Relaxed structures: P-4m2 AlInP2(100) [zincblende (110)] on F-43m GaAs(110)

1 cell of AlInP2(100) on 1 of GaAs(110), with [010] along [1-10]; the film is strained by −0.1% and −0.7% in the plane and +0.4% along its normal. The learned potential PET-MAD placed the film on the substrate, for up to three pairs of terminations. DFT then relaxed up to 6 Å on each side of the interface, with the rest of the substrate held and the rest of the film rigid, and the same atoms of each slab alone.

The interface (5 Al, 12 As, 12 Ga, 5 In and 10 P atoms), relaxed in r2SCAN+rVV10:
44
Lattice="3.9949 0 0 0 5.6497 0 0 0 56" pbc="T T F"
As 3.987 1.229 6.832
Ga 1.99 2.421 7.501
Ga 3.994 0.015 8.985
As 1.995 4.246 9.085
As 3.994 1.387 11.051
Ga 1.997 2.811 11.082
Ga 0 0 13.064
As 1.998 4.237 13.064
As 0 1.412 15.062
Ga 1.998 2.825 15.062
Ga 0 0 17.059
As 1.998 4.237 17.059
As 0 1.412 19.057
Ga 1.998 2.825 19.057
Ga 0 0 21.054
As 1.998 4.237 21.054
As 0 1.412 23.052
Ga 1.998 2.825 23.052
As 1.997 4.235 25.05
Ga 0 5.646 25.041
As 3.995 1.407 27.032
Ga 1.997 2.823 27.049
Ga 3.994 5.641 29.022
As 1.997 4.221 29.063
P 3.994 1.403 30.911
Al 1.997 2.711 31.011
In 3.994 5.526 32.944
P 1.996 3.979 33.012
P 3.993 1.392 34.977
Al 1.996 2.686 35.003
P 1.995 3.968 37.003
In 3.992 5.52 37.003
P 3.993 1.41 39.011
Al 1.995 2.692 39.011
P 1.995 3.968 41.019
In 3.992 5.52 41.019
P 3.993 1.41 43.027
Al 1.995 2.692 43.027
P 1.999 3.94 45.049
In 0.001 5.499 44.998
P 0.005 1.38 47.044
Al 2.002 2.666 47.096
In 3.994 5.095 48.616
P 1.999 3.766 49.195

The strained slab of P-4m2 AlInP2(100) [zincblende (110)] alone (5 Al, 5 In and 10 P atoms), relaxed in r2SCAN+rVV10:
20
Lattice="3.9949 0 0 0 5.6497 0 0 0 32" pbc="T T F"
P 3.987 1.288 6.77
Al 1.99 2.311 7.448
In 3.991 5.528 8.906
P 1.993 3.987 9.078
P 3.99 1.369 11.001
Al 1.993 2.665 11.059
P 1.992 3.96 13.038
In 3.988 5.511 13.038
P 3.99 1.401 15.046
Al 1.992 2.684 15.046
P 1.992 3.96 17.054
In 3.988 5.511 17.054
P 3.99 1.401 19.062
Al 1.992 2.684 19.062
In 3.993 5.49 21.033
P 1.996 3.932 21.084
P 0.002 1.372 23.079
Al 1.999 2.658 23.131
In 3.991 5.087 24.651
P 1.996 3.757 25.23

The interface (5 Al, 12 As, 12 Ga, 5 In and 10 P atoms), relaxed in r2SCAN+rVV10:
44
Lattice="3.9949 0 0 0 5.6497 0 0 0 56" pbc="T T F"
As 3.987 1.229 6.726
Ga 1.99 2.421 7.395
Ga 3.994 0.015 8.88
As 1.995 4.246 8.979
As 3.994 1.387 10.945
Ga 1.997 2.811 10.977
Ga 0 0 12.959
As 1.998 4.237 12.959
As 0 1.412 14.956
Ga 1.998 2.825 14.956
Ga 0 0 16.954
As 1.998 4.237 16.954
As 0 1.412 18.951
Ga 1.998 2.825 18.951
Ga 0 0 20.949
As 1.998 4.237 20.949
As 0 1.412 22.946
Ga 1.998 2.825 22.946
As 1.999 4.242 24.926
Ga 0.002 0.003 24.953
Ga 2.001 2.816 26.899
As 0.003 1.409 26.965
As 2.001 4.24 28.865
Ga 0.004 5.632 28.97
P 0.004 1.174 31.011
In 2.001 2.709 30.971
P 2.001 4.236 32.985
Al 0.004 5.522 33
P 0.004 1.157 35.004
In 2.001 2.701 34.996
P 2.002 4.236 37.009
Al 0.004 5.519 37.009
P 0.004 1.145 39.017
In 2 2.697 39.017
P 2.002 4.236 41.025
Al 0.004 5.519 41.025
P 0.004 1.145 43.033
In 2 2.697 43.033
Al 0.007 5.498 45.011
P 2.005 4.202 45.073
P 0.011 1.169 46.994
In 2.01 2.708 47.165
Al 0.005 5.141 48.621
P 2.004 4.119 49.301

The strained slab of P-4m2 AlInP2(100) [zincblende (110)] alone (5 Al, 5 In and 10 P atoms), relaxed in r2SCAN+rVV10:
20
Lattice="3.9949 0 0 0 5.6497 0 0 0 32" pbc="T T F"
P 0.004 0.951 6.76
In 2.002 2.291 7.33
P 2.003 4.219 8.913
Al 0.006 5.518 8.862
P 0.006 1.123 10.92
In 2.004 2.678 10.949
P 2.004 4.23 12.938
Al 0.005 5.513 12.938
P 0.006 1.139 14.946
In 2.002 2.691 14.946
P 2.004 4.23 16.954
Al 0.005 5.513 16.954
P 0.006 1.139 18.962
In 2.002 2.691 18.962
Al 0.009 5.493 20.94
P 2.007 4.196 21.002
P 0.013 1.163 22.923
In 2.011 2.702 23.094
Al 0.007 5.135 24.55
P 2.006 4.113 25.23
